Relaxed structures: Fm-3m BaSe(100) on Fm-3m ZrO2(110)

5 cells of BaSe(100) on 6 of ZrO2(110), with [031] along [001]; the film is strained by +3.1% and −2.8% in the plane and +0.2% along its normal. The learned potential PET-MAD placed the film on the substrate, for up to three pairs of terminations. DFT then relaxed up to 6 Å on each side of the interface, with the rest of the substrate held and the rest of the film rigid, and the same atoms of each slab alone.

The interface (30 Ba, 132 O, 30 Se and 66 Zr atoms), relaxed in r2SCAN+rVV10:
258
Lattice="0 10.1614 0 -10.7778 0 0 0 0 51.2" pbc="T T F"
O -8.981 1.227 6.899
O -5.389 1.227 6.899
O -1.796 1.227 6.899
O -8.982 3.863 6.899
O -5.389 3.863 6.899
O -1.797 3.863 6.899
O -8.981 6.308 6.899
O -5.389 6.308 6.899
O -1.796 6.308 6.899
O -8.982 8.944 6.899
O -5.389 8.944 6.899
O -1.797 8.944 6.899
Zr -7.184 5.079 7.163
Zr -3.592 5.079 7.163
Zr 0.001 5.079 7.163
Zr -7.184 10.16 7.163
Zr -3.592 10.16 7.163
Zr 0.001 10.16 7.163
Zr -8.98 2.539 8.553
Zr -5.387 2.539 8.553
Zr -1.795 2.539 8.553
Zr -8.98 7.62 8.553
Zr -5.387 7.62 8.553
Zr -1.795 7.62 8.553
O -7.184 1.272 8.736
O -3.592 1.272 8.736
O 0.001 1.272 8.736
O -10.776 3.796 8.735
O -7.184 3.796 8.735
O -3.591 3.796 8.735
O -7.184 6.353 8.736
O -3.592 6.353 8.736
O 0.001 6.353 8.736
O -10.776 8.877 8.735
O -7.184 8.877 8.735
O -3.591 8.877 8.735
O -8.981 1.271 10.529
O -5.388 1.271 10.529
O -1.796 1.271 10.529
O -8.981 3.819 10.529
O -5.389 3.819 10.529
O -1.796 3.819 10.529
O -8.981 6.352 10.529
O -5.388 6.352 10.529
O -1.796 6.352 10.529
O -8.981 8.9 10.529
O -5.389 8.9 10.529
O -1.796 8.9 10.529
Zr -7.186 0 10.603
Zr -3.593 0 10.603
Zr 0 0 10.603
Zr -7.186 5.081 10.603
Zr -3.593 5.081 10.603
Zr 0 5.081 10.603
O -7.185 1.27 12.318
O -3.593 1.27 12.318
O 0 1.27 12.318
Zr -8.982 2.54 12.318
Zr -5.389 2.54 12.318
Zr -1.796 2.54 12.318
O -7.185 3.811 12.318
O -3.593 3.811 12.318
O 0 3.811 12.318
O -7.185 6.351 12.318
O -3.593 6.351 12.318
O 0 6.351 12.318
Zr -8.982 7.621 12.318
Zr -5.389 7.621 12.318
Zr -1.796 7.621 12.318
O -7.185 8.891 12.318
O -3.593 8.891 12.318
O 0 8.891 12.318
Zr -7.185 0 14.114
Zr -3.593 0 14.114
Zr 0 0 14.114
O -8.982 1.27 14.114
O -5.389 1.27 14.114
O -1.796 1.27 14.114
O -8.982 3.811 14.114
O -5.389 3.811 14.114
O -1.796 3.811 14.114
Zr -7.185 5.081 14.114
Zr -3.593 5.081 14.114
Zr 0 5.081 14.114
O -8.982 6.351 14.114
O -5.389 6.351 14.114
O -1.796 6.351 14.114
O -8.982 8.891 14.114
O -5.389 8.891 14.114
O -1.796 8.891 14.114
O -7.185 1.27 15.911
O -3.593 1.27 15.911
O 0 1.27 15.911
Zr -8.982 2.54 15.911
Zr -5.389 2.54 15.911
Zr -1.796 2.54 15.911
O -7.185 3.811 15.911
O -3.593 3.811 15.911
O 0 3.811 15.911
O -7.185 6.351 15.911
O -3.593 6.351 15.911
O 0 6.351 15.911
Zr -8.982 7.621 15.911
Zr -5.389 7.621 15.911
Zr -1.796 7.621 15.911
O -7.185 8.891 15.911
O -3.593 8.891 15.911
O 0 8.891 15.911
Zr -7.185 0 17.707
Zr -3.593 0 17.707
Zr 0 0 17.707
O -8.982 1.27 17.707
O -5.389 1.27 17.707
O -1.796 1.27 17.707
O -8.982 3.811 17.707
O -5.389 3.811 17.707
O -1.796 3.811 17.707
Zr -7.185 5.081 17.707
Zr -3.593 5.081 17.707
Zr 0 5.081 17.707
O -8.982 6.351 17.707
O -5.389 6.351 17.707
O -1.796 6.351 17.707
O -8.982 8.891 17.707
O -5.389 8.891 17.707
O -1.796 8.891 17.707
O -7.185 1.27 19.503
O -3.593 1.27 19.503
O 0 1.27 19.503
Zr -8.982 2.54 19.503
Zr -5.389 2.54 19.503
Zr -1.796 2.54 19.503
O -7.185 3.811 19.503
O -3.593 3.811 19.503
O 0 3.811 19.503
O -7.185 6.351 19.503
O -3.593 6.351 19.503
O 0 6.351 19.503
Zr -8.982 7.621 19.503
Zr -5.389 7.621 19.503
Zr -1.796 7.621 19.503
O -7.185 8.891 19.503
O -3.593 8.891 19.503
O 0 8.891 19.503
O -1.806 9.214 20.992
O -5.329 4.071 21.123
O -8.91 1.333 21.158
Zr -7.098 5.083 21.248
Zr -3.535 0.021 21.29
Zr -7.129 0.071 21.251
O -8.983 3.914 21.29
O -1.871 4.016 21.331
Zr -3.623 5.133 21.258
Zr -0.068 5.147 21.275
O -9.17 6.481 21.251
Zr -0.041 10.159 21.256
O -5.509 1.492 21.384
O -1.75 1.488 21.435
O -5.444 6.559 21.403
O -1.656 6.594 21.417
O -5.367 9.084 21.409
O -8.882 8.982 21.46
Zr -8.943 2.546 22.873
O -7.017 3.578 22.909
O -0.198 8.716 22.95
O -10.449 1.084 23.049
O -3.33 8.778 23.017
O -0.01 3.675 23.06
O -7.607 6.03 23.05
O -3.513 6.168 23.111
Zr -8.983 7.598 23.063
O -3.7 1.119 23.165
O -7.402 1.027 23.267
Zr -1.845 2.633 23.267
O -3.694 3.617 23.301
Zr -5.159 7.698 23.299
Zr -5.486 2.214 23.485
O -10.72 6.197 23.536
O -7.049 8.575 23.456
Zr -1.813 7.365 23.615
Zr -7.185 4.84 24.626
O -5.528 6.096 24.625
Zr -0.019 10.004 24.584
O -1.643 1.212 24.67
O -8.857 3.451 24.696
O -9.193 8.591 24.823
Zr -3.442 10.122 24.837
Zr -10.428 4.697 24.934
Zr -3.787 4.991 24.878
O -5.524 0.868 25.045
Zr -7.518 9.901 25.022
O -5.609 3.537 25.121
O -1.634 3.949 25.082
O -4.664 8.556 25.123
O -1.7 8.882 25.121
O -2.458 6.412 25.333
O -9.164 0.762 25.531
O -8.738 5.803 25.516
Ba -5.916 2.137 27.489
Ba -3.452 7.886 27.469
Se -2.886 0.906 27.606
Se -7.051 9.28 27.666
Se -4.723 5.052 27.752
Se -9.359 3.272 27.873
Ba -1.659 3.995 27.941
Ba -10.188 0.1 27.991
Ba -8.15 6.264 27.962
Se -0.388 7.054 27.975
Se -5.928 2.071 31.02
Se -10.216 0.039 31.147
Ba -2.761 0.989 31.062
Ba -9.137 3.112 31.121
Ba -4.833 5.099 31.108
Se -3.762 8.122 31.051
Ba -6.931 9.197 31.09
Se -1.643 4.032 31.166
Se -8.027 6.156 31.195
Ba -0.546 7.116 31.151
Ba -10.227 0.021 34.415
Se -2.683 1.037 34.415
Ba -5.916 2.053 34.415
Se -9.15 3.069 34.415
Ba -1.605 4.085 34.415
Se -4.838 5.102 34.415
Ba -8.072 6.118 34.415
Se -0.527 7.134 34.415
Ba -3.761 8.15 34.415
Se -6.994 9.166 34.415
Se -10.227 0.021 37.726
Ba -2.683 1.037 37.726
Se -5.916 2.053 37.726
Ba -9.15 3.069 37.726
Se -1.605 4.085 37.726
Ba -4.838 5.102 37.726
Se -8.072 6.118 37.726
Ba -0.527 7.134 37.726
Se -3.761 8.15 37.726
Ba -6.994 9.166 37.726
Ba -10.222 0.02 41.043
Se -2.683 1.04 41.038
Ba -5.911 2.052 41.043
Se -9.15 3.072 41.038
Ba -1.6 4.084 41.043
Se -4.839 5.104 41.038
Ba -8.066 6.117 41.043
Se -0.528 7.136 41.038
Ba -3.755 8.149 41.043
Se -6.995 9.169 41.038
Se -10.223 0.019 44.296
Ba -2.679 1.034 44.271
Se -5.912 2.052 44.296
Ba -9.146 3.066 44.271
Se -1.601 4.084 44.296
Ba -4.835 5.098 44.271
Se -8.068 6.116 44.296
Ba -0.524 7.131 44.271
Se -3.757 8.149 44.296
Ba -6.99 9.163 44.271

The strained slab of Fm-3m BaSe(100) alone (30 Ba and 30 Se atoms), relaxed in r2SCAN+rVV10:
60
Lattice="0 10.1614 0 -10.7778 0 0 0 0 30.24" pbc="T T F"
Ba -10.212 0.017 6.92
Se -2.667 1.035 6.895
Ba -5.901 2.049 6.92
Se -9.134 3.067 6.895
Ba -1.59 4.082 6.92
Se -4.823 5.1 6.895
Ba -8.056 6.114 6.92
Se -0.512 7.132 6.895
Ba -3.745 8.146 6.92
Se -6.979 9.164 6.895
Ba -2.67 1.036 10.147
Ba -9.136 3.068 10.147
Ba -4.825 5.101 10.147
Ba -0.514 7.133 10.147
Ba -6.981 9.165 10.147
Se -10.216 0.022 10.152
Se -5.905 2.054 10.152
Se -1.594 4.086 10.152
Se -8.06 6.119 10.152
Se -3.749 8.151 10.152
Ba -10.216 0.021 13.464
Se -2.671 1.037 13.464
Ba -5.905 2.053 13.464
Se -9.138 3.07 13.464
Ba -1.594 4.086 13.464
Se -4.827 5.102 13.464
Ba -8.06 6.118 13.464
Se -0.516 7.134 13.464
Ba -3.749 8.15 13.464
Se -6.983 9.166 13.464
Se -10.216 0.021 16.775
Ba -2.671 1.037 16.775
Se -5.905 2.053 16.775
Ba -9.138 3.07 16.775
Se -1.594 4.086 16.775
Ba -4.827 5.102 16.775
Se -8.06 6.118 16.775
Ba -0.516 7.134 16.775
Se -3.749 8.15 16.775
Ba -6.983 9.166 16.775
Ba -10.21 0.02 20.092
Se -2.672 1.04 20.087
Ba -5.899 2.052 20.092
Se -9.139 3.072 20.087
Ba -1.588 4.085 20.092
Se -4.828 5.104 20.087
Ba -8.055 6.117 20.092
Se -0.516 7.137 20.087
Ba -3.744 8.149 20.092
Se -6.983 9.169 20.087
Se -10.212 0.02 23.345
Ba -2.668 1.034 23.32
Se -5.901 2.052 23.345
Ba -9.134 3.066 23.32
Se -1.59 4.084 23.345
Ba -4.823 5.099 23.32
Se -8.056 6.117 23.345
Ba -0.512 7.131 23.32
Se -3.745 8.149 23.345
Ba -6.979 9.163 23.32
